Relaxed crystal structures

CsCd(NO2)3 (R3), relaxed in HSE06:
{"group": "R3", "cell": {"a": 7.819, "c": 9.502}, "sites": [["Cs", "3a", 0, 0, 0], ["Cd", "3a", 0, 0, 0.4643], ["N", "9b", 0.1811, 0.3865, 0.3063], ["O", "9b", 0.0165, 0.2367, 0.2897], ["O", "9b", 0.1043, 0.7208, 0.4056]]}

LaHfO2N (I212121), relaxed in HSE06:
{"group": "I2_12_12_1", "cell": {"a": 5.86, "b": 8.103, "c": 5.843}, "sites": [["La", "4c", 0, 0.25, 0.7712], ["Hf", "4a", 0.0156, 0, 0.25], ["O", "4c", 0, 0.25, 0.3557], ["N", "4b", 0.25, 0.0622, 0], ["O", "4b", 0.25, 0.4434, 0]]}

TlNO3 (R3m), relaxed in HSE06:
{"group": "R3m", "cell": {"a": 5.632, "c": 10.202}, "sites": [["Tl", "3a", 0, 0, 0], ["N", "3a", 0, 0, 0.4444], ["O", "9b", 0.1275, -0.1275, 0.4434]]}

LuHfO2N (P3m1), relaxed in HSE06:
{"group": "P3m1", "cell": {"a": 3.526, "c": 5.729}, "sites": [["Hf", "1b", "1/3", "2/3", 0.23], ["Lu", "1c", "2/3", "1/3", 0.7198], ["O", "1a", 0, 0, -0.0494], ["O", "1b", "1/3", "2/3", 0.5998], ["N", "1c", "2/3", "1/3", 0.2985]]}

HfTaO3N (P21), relaxed in HSE06:
{"group": "P2_1", "cell": {"a": 4.933, "b": 5.023, "c": 5.216, "beta": 90.75}, "sites": [["Ta", "2a", 0.2823, 0.25, 0.0294], ["Hf", "2a", 0.7329, 0.2643, 0.5317], ["N", "2a", 0.5425, 0.0066, 0.2127], ["O", "2a", 0.4719, 0.0092, 0.7325], ["O", "2a", 0.0858, 0.1426, 0.3691], ["O", "2a", 0.9567, 0.105, 0.8688]]}

TaON (Pnma), relaxed in HSE06:
{"group": "Pnma", "cell": {"a": 5.455, "b": 3.308, "c": 6.23}, "sites": [["Ta", "4c", 0.2342, 0.25, 0.1036], ["N", "4c", 0.3558, 0.25, 0.4211], ["O", "4c", 0.0244, 0.75, 0.3444]]}

Hf3TaO4N3 (R3m), relaxed in HSE06:
{"group": "R3m", "cell": {"a": 8.63, "c": 7.731}, "sites": [["Ta", "3a", 0, 0, 0.268], ["Hf", "9b", -0.2057, 0.2057, -0.0061], ["O", "3a", 0, 0, 0.5152], ["N", "9b", 0.1996, -0.1996, 0.426], ["O", "9b", -0.1122, 0.1122, 0.1789]]}

Hf4O5N2 (Cm), relaxed in HSE06:
{"group": "Cm", "cell": {"a": 7.908, "b": 7.458, "c": 5.586, "beta": 110.47}, "sites": [["Hf", "2a", 0, 0, 0], ["Hf", "2a", 0.4916, 0, 0.0051], ["Hf", "4b", 0.1518, 0.2666, 0.6251], ["O", "2a", 0.2081, 0, 0.8545], ["O", "2a", 0.5929, 0, 0.4031], ["O", "2a", 0.7201, 0, 0.9035], ["O", "4b", 0.0736, 0.1751, 0.2823], ["N", "4b", 0.4376, 0.2398, 0.7722]]}

HfTaO3N (Pc), relaxed in HSE06:
{"group": "Pc", "cell": {"a": 4.967, "b": 5.199, "c": 5.022, "beta": 92.2}, "sites": [["Ta", "2a", 0.285, 0.7955, 0.25], ["Hf", "2a", 0.7371, 0.7277, 0.7542], ["N", "2a", 0.5264, 0.9735, 0.0062], ["O", "2a", 0.4613, 0.5231, 0.4958], ["O", "2a", 0.0676, 0.1056, 0.0901], ["O", "2a", 0.9505, 0.3807, 0.6264]]}

LuHfO2N (P21/m), relaxed in HSE06:
{"group": "P2_1/m", "cell": {"a": 6.659, "b": 3.322, "c": 5.779, "beta": 82.67}, "sites": [["Hf", "2e", 0.1232, 0.75, 0.2914], ["Lu", "2e", 0.6054, 0.25, 0.2363], ["N", "2e", 0.0684, 0.75, 0.6647], ["O", "2e", 0.5875, 0.25, 0.6301], ["O", "2e", 0.7076, 0.75, 0.964]]}
